Crystal record: Ag2Ni3As (R-3m)

Ag2Ni3As was derived from Mg2Ni3As (R-3m; itself a constructed crystal) by replacing Mg by Ag.

Method
We optimised the atoms and lattice with plane-wave r2SCAN in our DFT code, keeping the symmetry. For comparison we relaxed it with PBEsol (our DFT code).

Computing times, on virtual CPUs of a shared AMD EPYC server
Method | k-points | One run
r2SCAN (our DFT code) | 10×10×10 | 62 s on 1 CPU
PBEsol (our DFT code) | 10×10×10 | 43 s on 1 CPU
SCAN (VASP) | 10×10×10 | not given
mBEEF (VASP) | 10×10×10 | not given
HSE06 (our DFT code) | 8×8×8 | 39 s on 6 CPUs
PBEsol+DMFT (w2dynamics) | 12×12×12 | not given
One run is the wall time to compute the 6-atom cell from scratch, at fixed geometry with those k-points, plus any analysis of its bands, orbitals and charges, which differs between methods. DMFT's k-points and times are for primitive cells, which can have fewer atoms, and one run covers its bands and all the iterations of its loop.

The properties listed below are for a state with no moment on Ni. The plasma energy is the unscreened one, from the bands' slopes on the Fermi surface, which was sampled on a fine grid of its own, and not on the k-mesh. It is not the plasmon's energy, which is shifted by transitions between bands. Among metals that have been measured, Drude fits to optical data mostly come within 10% of such values for simple and noble metals. They are up to about 40% lower for transition metals and their compounds, and lower still for strongly correlated ones. The mean over directions is a root mean square. The resistivity is only the part that phonons cause in a perfect, ordered crystal, by the Boltzmann equation with harmonic phonons and no thermal expansion. In tests, half of 74 compounds measured 1.1 to 2 times r2SCAN's value, or 1.2 to 2.1 times PBEsol's, in part from their defects. A quarter measured more, carbides often several times as much, and a few about a third less than was computed. The mean over directions is the inverse of the mean conductivity, and is near a polycrystal's value.

Structure
data_Ag2Ni3As
_symmetry_space_group_name_H-M 'R-3m'
_symmetry_Int_Tables_number 166
_cell_length_a 5.035
_cell_length_b 5.035
_cell_length_c 11.048
_cell_angle_alpha 90
_cell_angle_beta 90
_cell_angle_gamma 120
loop_
_atom_site_label
_atom_site_fract_x
_atom_site_fract_y
_atom_site_fract_z
Ag1 0 0 0.3768
Ni1 0 0.5 0.5
As1 0 0 0

Stability
At 0 K, r2SCAN finds no imaginary vibration in a supercell of 162 atoms.

Properties
Method | Formation energy (eV/atom) | Volume per atom (Å³) | Resistivity from phonons at 300 K (mean over directions), in μΩ cm | Drude plasma energy (mean over directions), in eV
r2SCAN | −0.004 | 13.47 | 23.5 | 3.71
PBEsol | −0.052 | 13.18 | 24.2 | 3.67

It has no band gap in r2SCAN, and the states at the Fermi level are mainly Ni d. It has none in HSE06 either. Dynamical mean-field theory (PBEsol+DMFT in w2dynamics; U = 8.5 eV and J = 0.93 eV on Ni d; a static U of 2 eV on As p) describes the paramagnet at 600 K. Such results depend on U and J, and some true Mott insulators stay metals. The paramagnet is a Fermi liquid. It has a mass enhancement of 1.6 and no large unscreened d moment.